Relaxed structures from a DFT study of C2 adsorbed on Co/Si-terminated CoSi2(110)

They can include metastable forms and reference structures, such as a clean host or a free molecule. Learned potentials proposed many of the starting structures, and made any amorphous part.

A slab (C2Co30Si60), relaxed in rev-vdW-DF2 with the first 54 atoms held:
92
Lattice="11.3475 0 0 -3.7825 10.6985 0 0 0 22.5" pbc="T T F"
Co 0 0 6
Si 6.935 0.446 6
Si 9.456 1.337 6
Co 5.043 1.783 6
Si 0.63 2.229 6
Si 3.152 3.12 6
Co -1.261 3.566 6
Si 5.674 4.012 6
Si 8.195 4.904 6
Co 3.783 5.349 6
Si -0.63 5.795 6
Si 1.891 6.687 6
Co -2.522 7.132 6
Si 4.413 7.578 6
Si 6.935 8.47 6
Co 2.522 8.915 6
Si -1.891 9.361 6
Si 0.63 10.253 6
Si 1.261 0.446 7.891
Co 8.195 0.892 7.891
Si 3.783 1.337 7.891
Si 6.304 2.229 7.891
Co 1.891 2.675 7.891
Si 8.826 3.12 7.891
Si 0 4.012 7.891
Co 6.935 4.458 7.891
Si 2.522 4.904 7.891
Si 5.043 5.795 7.891
Co 0.63 6.241 7.891
Si 7.565 6.687 7.891
Si -1.261 7.578 7.891
Co 5.674 8.024 7.891
Si 1.261 8.47 7.891
Si 3.782 9.361 7.891
Co -0.63 9.807 7.891
Si 6.304 10.253 7.891
Co 0 0 9.783
Si 6.935 0.446 9.783
Si 9.456 1.337 9.783
Co 5.043 1.783 9.783
Si 0.63 2.229 9.783
Si 3.152 3.12 9.783
Co -1.261 3.566 9.783
Si 5.674 4.012 9.783
Si 8.195 4.904 9.783
Co 3.783 5.349 9.783
Si -0.63 5.795 9.783
Si 1.891 6.687 9.783
Co -2.522 7.132 9.783
Si 4.413 7.578 9.783
Si 6.935 8.47 9.783
Co 2.522 8.915 9.783
Si -1.891 9.361 9.783
Si 0.63 10.253 9.783
Co 8.184 0.886 11.622
Co 6.952 4.458 11.591
Co 5.659 8.02 11.618
Si 1.233 0.428 11.699
Si 3.778 1.37 11.659
Si 6.296 2.234 11.688
Co 1.86 2.663 11.665
Si 8.825 3.109 11.69
Si -0.032 4.005 11.697
Si 2.54 4.87 11.659
Si 5.044 5.782 11.69
Co 0.652 6.242 11.744
Si 7.551 6.686 11.682
Si -1.278 7.574 11.708
Si 1.268 8.468 11.655
Si 3.761 9.355 11.704
Co -0.609 9.817 11.739
Si 6.291 10.247 11.69
Si 6.9 0.45 13.523
Co 5.03 1.83 13.546
Si 0.568 2.204 13.494
Si 3.158 3.117 13.518
Si 5.724 4.025 13.513
Co 3.806 5.297 13.546
Si -0.753 5.754 13.47
Si 4.389 7.547 13.523
Si -2.002 9.322 13.471
Si 9.36 1.294 13.564
Co 10.036 3.534 13.575
Si 8.108 4.862 13.569
Co 8.745 7.111 13.559
Si 6.822 8.439 13.567
Co 2.494 8.904 13.556
Co 7.509 10.68 13.576
Si 1.939 6.517 13.676
Si 0.558 10.407 13.678
C 1.301 7.801 14.819
C 0.872 9.007 14.819

A slab (C2Co30Si60), relaxed in rev-vdW-DF2 with the first 54 atoms held:
92
Lattice="11.3475 0 0 -3.7825 10.6985 0 0 0 22.5" pbc="T T F"
Co 0 0 6
Si 6.935 0.446 6
Si 9.456 1.337 6
Co 5.043 1.783 6
Si 0.63 2.229 6
Si 3.152 3.12 6
Co -1.261 3.566 6
Si 5.674 4.012 6
Si 8.195 4.904 6
Co 3.783 5.349 6
Si -0.63 5.795 6
Si 1.891 6.687 6
Co -2.522 7.132 6
Si 4.413 7.578 6
Si 6.935 8.47 6
Co 2.522 8.915 6
Si -1.891 9.361 6
Si 0.63 10.253 6
Si 1.261 0.446 7.891
Co 8.195 0.892 7.891
Si 3.783 1.337 7.891
Si 6.304 2.229 7.891
Co 1.891 2.675 7.891
Si 8.826 3.12 7.891
Si 0 4.012 7.891
Co 6.935 4.458 7.891
Si 2.522 4.904 7.891
Si 5.043 5.795 7.891
Co 0.63 6.241 7.891
Si 7.565 6.687 7.891
Si -1.261 7.578 7.891
Co 5.674 8.024 7.891
Si 1.261 8.47 7.891
Si 3.782 9.361 7.891
Co -0.63 9.807 7.891
Si 6.304 10.253 7.891
Co 0 0 9.783
Si 6.935 0.446 9.783
Si 9.456 1.337 9.783
Co 5.043 1.783 9.783
Si 0.63 2.229 9.783
Si 3.152 3.12 9.783
Co -1.261 3.566 9.783
Si 5.674 4.012 9.783
Si 8.195 4.904 9.783
Co 3.783 5.349 9.783
Si -0.63 5.795 9.783
Si 1.891 6.687 9.783
Co -2.522 7.132 9.783
Si 4.413 7.578 9.783
Si 6.935 8.47 9.783
Co 2.522 8.915 9.783
Si -1.891 9.361 9.783
Si 0.63 10.253 9.783
Co 1.905 2.686 11.633
Si 8.842 3.061 11.648
Co 0.577 6.278 11.634
Co 5.687 7.983 11.638
Co -0.632 9.827 11.629
Si 1.248 0.448 11.7
Co 8.198 0.851 11.651
Si 3.796 1.355 11.7
Si 6.308 2.213 11.69
Si 0.013 4.033 11.661
Co 6.949 4.422 11.675
Si 2.484 4.934 11.67
Si 5.022 5.773 11.731
Si 7.581 6.692 11.681
Si 1.262 8.495 11.699
Si 3.771 9.332 11.71
Si 6.324 10.241 11.689
Si -1.32 7.606 11.751
Si 8.315 4.891 13.426
Si 6.916 0.474 13.537
Si 9.488 1.363 13.516
Si 0.647 2.216 13.523
Co -1.208 3.576 13.49
Co 3.644 5.41 13.543
Co 5.038 1.823 13.558
Si 3.133 3.159 13.566
Si 5.621 4.11 13.632
Si -0.644 5.853 13.612
Si 1.767 6.722 13.562
Si 4.418 7.628 13.555
Si 6.804 8.521 13.577
Co 2.499 8.927 13.582
Si -1.842 9.404 13.551
Si 0.601 10.273 13.555
Co 7.565 10.678 13.579
Co 8.708 7.206 13.697
C 6.769 5.134 14.726
C 7.51 6.197 14.708

A slab (C2Co30Si60), relaxed in rev-vdW-DF2 with the first 54 atoms held:
92
Lattice="11.3475 0 0 -3.7825 10.6985 0 0 0 22.5" pbc="T T F"
Co 0 0 6
Si 6.935 0.446 6
Si 9.456 1.337 6
Co 5.043 1.783 6
Si 0.63 2.229 6
Si 3.152 3.12 6
Co -1.261 3.566 6
Si 5.674 4.012 6
Si 8.195 4.904 6
Co 3.783 5.349 6
Si -0.63 5.795 6
Si 1.891 6.687 6
Co -2.522 7.132 6
Si 4.413 7.578 6
Si 6.935 8.47 6
Co 2.522 8.915 6
Si -1.891 9.361 6
Si 0.63 10.253 6
Si 1.261 0.446 7.891
Co 8.195 0.892 7.891
Si 3.783 1.337 7.891
Si 6.304 2.229 7.891
Co 1.891 2.675 7.891
Si 8.826 3.12 7.891
Si 0 4.012 7.891
Co 6.935 4.458 7.891
Si 2.522 4.904 7.891
Si 5.043 5.795 7.891
Co 0.63 6.241 7.891
Si 7.565 6.687 7.891
Si -1.261 7.578 7.891
Co 5.674 8.024 7.891
Si 1.261 8.47 7.891
Si 3.782 9.361 7.891
Co -0.63 9.807 7.891
Si 6.304 10.253 7.891
Co 0 0 9.783
Si 6.935 0.446 9.783
Si 9.456 1.337 9.783
Co 5.043 1.783 9.783
Si 0.63 2.229 9.783
Si 3.152 3.12 9.783
Co -1.261 3.566 9.783
Si 5.674 4.012 9.783
Si 8.195 4.904 9.783
Co 3.783 5.349 9.783
Si -0.63 5.795 9.783
Si 1.891 6.687 9.783
Co -2.522 7.132 9.783
Si 4.413 7.578 9.783
Si 6.935 8.47 9.783
Co 2.522 8.915 9.783
Si -1.891 9.361 9.783
Si 0.63 10.253 9.783
Co 1.896 2.65 11.611
Si 0.028 4.026 11.647
Si 2.493 4.889 11.647
Co 0.626 6.265 11.611
Si 1.248 0.43 11.66
Co 8.226 0.929 11.689
Si 3.8 1.327 11.656
Si 6.291 2.223 11.688
Si 8.888 3.156 11.743
Co 6.934 4.458 11.749
Si 4.981 5.76 11.743
Si 7.578 6.692 11.688
Si -1.279 7.589 11.656
Co 5.643 7.986 11.689
Si 1.274 8.485 11.66
Si 3.779 9.376 11.691
Co -0.63 9.807 11.671
Si 6.307 10.238 11.691
Si 6.898 0.435 13.508
Si 9.545 1.435 13.521
Si 5.528 4.003 13.506
Si 8.341 4.913 13.507
Si 4.324 7.48 13.521
Si 6.972 8.48 13.508
Si -1.924 9.361 13.504
Si 0.664 10.253 13.504
Co 0.005 0.018 13.556
Co 5.019 1.774 13.561
Si 0.768 2.18 13.598
Si 3.084 2.98 13.574
Si -0.563 5.935 13.573
Si 1.753 6.736 13.597
Co -2.497 7.142 13.561
Co 2.517 8.897 13.556
Co -1.007 3.678 13.686
Co 3.529 5.237 13.686
C 0.649 4.204 14.454
C 1.871 4.715 14.454
